Relaxed structures from a DFT study of interstitial F in amorphous InGaZnO4 of low density (5.53 g/cm³)

They can include metastable forms and reference structures, such as a clean host or a free molecule. Learned potentials proposed many of the starting structures, and made any amorphous part.

A periodic cell (FGa24In24O96Zn24, charge -1), relaxed in r2SCAN:
169
Lattice="13.157 0 0 0 13.157 0 0 0 13.157" pbc="T T T"
O 0.291 9.658 0.045
O 10.493 9.838 0.182
O 8.909 4.852 0.305
Zn 3.619 12.915 0.269
In 4.872 8.476 0.388
Zn 0.388 13.09 0.365
O 3.406 1.636 0.631
Zn 5.01 2.861 0.589
O 2.584 4.839 0.636
O 6.484 1.651 0.682
Ga 9.527 13.143 0.686
In 7.931 3.108 0.82
In 2.253 10.248 0.778
O 10.851 6.931 0.915
In 6.3 11.49 0.919
In 6.922 6.188 1.061
Zn 9.463 8.344 1.051
Ga 12.047 10.233 1.152
O 3.165 8.512 1.495
O 4.089 11.471 1.467
O 12.437 11.989 1.548
O 5.952 4.364 1.636
In 10.573 4.832 1.642
O 0.683 6.377 1.639
Ga 0.106 2.463 1.795
O 11.566 2.958 1.987
O 5.878 7.814 2.168
O 1.019 0.909 2.302
O 9.786 0.297 2.407
Zn 2.72 1.941 2.443
Ga 1.971 5.314 2.383
Zn 12.29 7.232 2.378
O 1.422 3.51 2.7
O 8.94 3.555 2.724
O 8.151 6.322 2.683
O 11.926 9.142 2.668
O 1.456 10.685 2.653
O 6.799 11.033 2.788
O 9.091 8.967 2.865
Zn 10.222 2.08 3.045
O 4.308 2.793 3.207
Ga 4.956 4.529 3.211
O 3.599 5.793 3.165
In 4.032 8.005 3.341
O 11.508 5.631 3.354
Zn 3.723 11.843 3.374
In 0.351 12.346 3.375
In 7.45 8.079 3.727
O 5.035 0.059 3.947
Ga 10.545 9.384 3.914
Ga 6.62 12.195 4.14
In 8.208 4.998 4.237
O 2.031 7.969 4.15
Ga 1.824 9.813 4.236
Zn 9.973 12.697 4.196
O 3.685 10.063 4.277
O 2.22 12.595 4.44
Ga 4.685 1.709 4.683
O 5.979 4.962 4.697
Zn 1.558 3.285 4.816
Ga 12.345 4.848 4.788
O 1.092 5.25 4.784
O 10.142 10.916 4.834
O 12.116 13.026 4.785
O 8.05 13.128 4.79
O 10.255 1.628 4.917
O 5.612 8.192 4.857
O 12.796 3.018 5.098
O 8.296 6.861 5.332
O 0.507 10.437 5.298
O 2.927 2.037 5.401
O 11.071 8.434 5.41
Ga 1.831 6.8 5.547
O 6.332 11.195 5.649
In 8.341 1.784 5.711
Zn 4.985 9.902 5.715
Ga 11.931 1.515 5.827
O 6.059 2.147 5.767
Zn 5.386 6.545 5.77
O 8.331 3.83 5.926
Ga 2.226 0.393 5.97
O 11.553 5.545 6.264
O 3.488 6.488 6.305
Zn 12.702 9.069 6.297
Zn 12.837 11.927 6.297
In 9.997 7.04 6.559
O 0.655 7.573 6.712
Zn 10.069 10.39 6.679
O 0.565 0.474 6.786
In 6.43 3.916 6.798
Zn 7.156 12.316 6.907
O 11.909 10.667 7.438
O 8.168 0.856 7.568
O 11.274 1.594 7.566
O 5.866 5.811 7.581
O 4.415 10.253 7.594
O 3.048 13.118 7.588
In 12.936 6.005 7.828
O 9.506 8.841 7.801
O 8.564 11.283 7.821
O 6.801 8.448 7.96
O 8.897 5.943 8.096
In 3.607 6.053 8.325
Ga 4.308 11.981 8.271
O 5.903 12.87 8.358
Ga 7.282 6.693 8.453
O 1.596 5.666 8.644
O 11.316 7.071 8.561
Zn 9.391 12.939 8.575
O 0.772 2.647 8.69
O 6.569 3.037 8.652
Ga 5.214 9.079 8.739
Ga 8.083 9.729 8.668
Ga 12.07 2.7 8.765
In 1.445 0.72 8.878
O 11.809 4.509 8.946
Ga 6.883 1.223 8.976
Zn 12.213 11.365 9.217
Ga 10.321 5.545 9.269
O 3.844 4.317 9.387
O 4.01 7.861 9.41
Zn 10.657 8.622 9.42
Zn 1.851 3.999 9.575
O 0.643 12.22 9.75
O 10.591 12.312 9.887
O 6.277 9.902 10.014
F 9.311 4.119 10.117
O 3.762 11.723 10.057
O 8.255 0.677 10.259
O 7.144 6.784 10.295
In 5.494 3.581 10.406
O 8.957 9.566 10.406
O 11.699 2.164 10.527
O 1.465 9.345 10.532
O 11.755 9.802 10.539
O 2.588 1.34 10.624
O 5.734 1.466 10.586
Zn 4.202 0.359 10.757
Zn 1.933 11.319 10.829
O 10.061 6.469 10.943
Ga 2.908 8.263 10.877
In 10.193 0.976 11.111
Zn 5.072 10.79 11.332
O 1.101 4.093 11.414
In 7.377 8.591 11.42
In 8.28 5.428 11.513
Ga 13.111 8.998 11.515
In 10.185 10.924 11.574
O 2.652 6.656 11.732
O 12.806 7.203 11.725
Zn 12.482 3.255 11.853
O 6.924 3.945 11.876
O 3.685 9.491 12.048
In 7.089 0.701 12.069
O 4.183 3.722 12.117
In 2.29 2.598 12.265
Ga 11.233 6.442 12.336
O 5.296 12.516 12.333
Ga 3.853 5.492 12.597
O 10.798 12.692 12.558
In 0.905 5.806 12.734
O 1.925 12.059 12.744
O 5.312 6.556 12.816
O 6.298 9.795 12.798
O 9.105 1.624 12.892
O 11.971 4.806 12.89
O 8.119 7.465 12.98
O 0.352 1.96 13.123
O 8.068 12.206 13.102

A periodic cell (FGa24In24O96Zn24, charge -1), relaxed in HSE06:
169
Lattice="13.157 0 0 0 13.157 0 0 0 13.157" pbc="T T T"
O 0.283 9.675 0.053
O 10.487 9.838 0.193
O 9.014 4.804 0.256
Zn 3.624 12.921 0.269
In 4.837 8.494 0.387
Zn 0.407 13.098 0.372
O 3.422 1.651 0.615
Zn 5.026 2.893 0.559
O 2.595 4.851 0.615
O 6.509 1.704 0.653
Ga 9.5 13.133 0.684
In 7.965 3.131 0.781
In 2.227 10.273 0.815
O 10.856 6.913 0.905
In 6.28 11.476 0.927
In 6.852 6.211 1.052
Zn 9.47 8.32 1.055
Ga 12.039 10.242 1.163
O 3.155 8.553 1.508
O 4.076 11.48 1.476
O 12.454 11.993 1.55
O 5.924 4.391 1.627
In 10.611 4.81 1.631
O 0.703 6.385 1.618
Ga 0.124 2.471 1.789
O 11.582 2.944 1.981
O 5.851 7.834 2.162
O 1.038 0.924 2.298
Ga 1.99 5.323 2.35
O 9.797 0.289 2.393
Zn 2.739 1.976 2.419
Zn 12.299 7.228 2.357
O 1.428 3.53 2.691
O 8.947 3.563 2.7
O 8.089 6.29 2.656
O 11.897 9.137 2.665
O 1.427 10.685 2.683
O 6.783 11.088 2.795
O 9.073 8.933 2.876
Zn 10.214 2.075 3.029
O 4.294 2.828 3.239
Ga 4.951 4.549 3.208
O 3.596 5.813 3.156
O 11.534 5.617 3.333
In 4.026 8.025 3.342
Zn 3.735 11.856 3.392
In 0.363 12.377 3.37
In 7.444 8.031 3.718
O 5.02 0.11 3.929
Ga 10.525 9.38 3.916
Ga 6.596 12.248 4.14
In 8.195 4.974 4.211
O 2.053 7.983 4.181
Zn 9.941 12.693 4.185
Ga 1.834 9.826 4.261
O 3.692 10.067 4.276
O 2.216 12.59 4.45
Ga 4.676 1.74 4.703
O 5.983 4.968 4.685
O 8.035 0.001 4.78
Zn 1.558 3.297 4.825
Ga 12.353 4.851 4.784
O 1.09 5.25 4.827
O 10.127 10.916 4.826
O 12.143 13.034 4.785
O 10.247 1.613 4.904
O 5.623 8.184 4.851
O 12.79 3.02 5.08
O 8.336 6.83 5.289
O 2.917 2.033 5.413
O 11.05 8.463 5.435
O 0.546 10.419 5.357
Ga 1.836 6.802 5.563
In 8.357 1.774 5.739
Zn 5.001 9.9 5.711
O 6.255 11.28 5.654
Ga 11.921 1.523 5.805
O 6.046 2.16 5.793
Zn 5.378 6.532 5.769
O 8.319 3.812 5.899
Ga 2.231 0.388 5.978
O 11.552 5.555 6.248
O 3.491 6.492 6.321
Zn 12.706 9.065 6.32
Zn 12.852 11.924 6.295
In 10 7.031 6.549
O 0.652 7.56 6.724
Zn 10.079 10.366 6.674
O 0.587 0.454 6.809
In 6.45 3.911 6.809
Zn 7.129 12.32 6.934
O 11.9 10.68 7.444
O 11.288 1.615 7.538
O 8.159 0.843 7.582
O 5.889 5.799 7.574
O 4.433 10.243 7.602
O 3.062 13.111 7.59
In 12.929 5.99 7.816
O 9.511 8.826 7.817
O 8.533 11.25 7.816
O 6.803 8.441 7.975
O 8.903 5.952 8.082
In 3.595 6.046 8.325
Ga 4.311 11.969 8.271
O 5.892 12.878 8.403
Ga 7.288 6.686 8.458
O 1.594 5.614 8.586
O 11.323 7.054 8.553
Zn 9.327 12.873 8.623
O 0.765 2.61 8.73
O 6.579 3.04 8.663
Ga 5.214 9.065 8.748
Ga 8.091 9.7 8.678
Ga 12.067 2.688 8.765
In 1.458 0.698 8.875
O 11.799 4.496 8.921
Ga 6.886 1.232 8.992
Zn 12.213 11.36 9.225
Ga 10.32 5.535 9.256
O 3.87 4.335 9.391
O 3.994 7.853 9.395
Zn 10.66 8.592 9.431
Zn 1.864 3.979 9.558
O 0.642 12.222 9.761
O 10.582 12.29 9.905
O 6.262 9.876 10.034
F 9.275 4.147 10.105
O 3.764 11.724 10.054
O 8.253 0.657 10.27
O 7.168 6.8 10.294
In 5.52 3.603 10.409
O 8.941 9.562 10.425
O 11.655 2.173 10.528
O 1.461 9.343 10.542
O 11.755 9.78 10.549
O 2.607 1.325 10.618
O 5.758 1.494 10.61
Zn 4.235 0.363 10.725
Zn 1.939 11.319 10.832
O 10.091 6.464 10.936
Ga 2.904 8.263 10.868
In 10.191 0.95 11.118
Zn 5.064 10.789 11.335
O 1.128 4.078 11.409
In 7.362 8.591 11.432
In 8.304 5.469 11.533
Ga 13.117 8.994 11.531
In 10.202 10.894 11.574
O 2.638 6.653 11.706
O 12.817 7.205 11.745
Zn 12.508 3.236 11.839
O 6.906 4.038 11.896
O 3.687 9.482 12.033
In 7.087 0.688 12.081
O 4.181 3.733 12.093
In 2.31 2.583 12.241
Ga 11.252 6.42 12.335
O 5.294 12.516 12.336
Ga 3.843 5.498 12.562
O 10.757 12.662 12.559
In 0.912 5.793 12.72
O 5.272 6.589 12.81
O 6.291 9.782 12.819
O 1.932 12.052 12.757
O 9.102 1.607 12.879
O 12.018 4.802 12.881
O 8.1 7.43 12.973
O 0.378 1.961 13.122
O 8.026 12.218 13.133
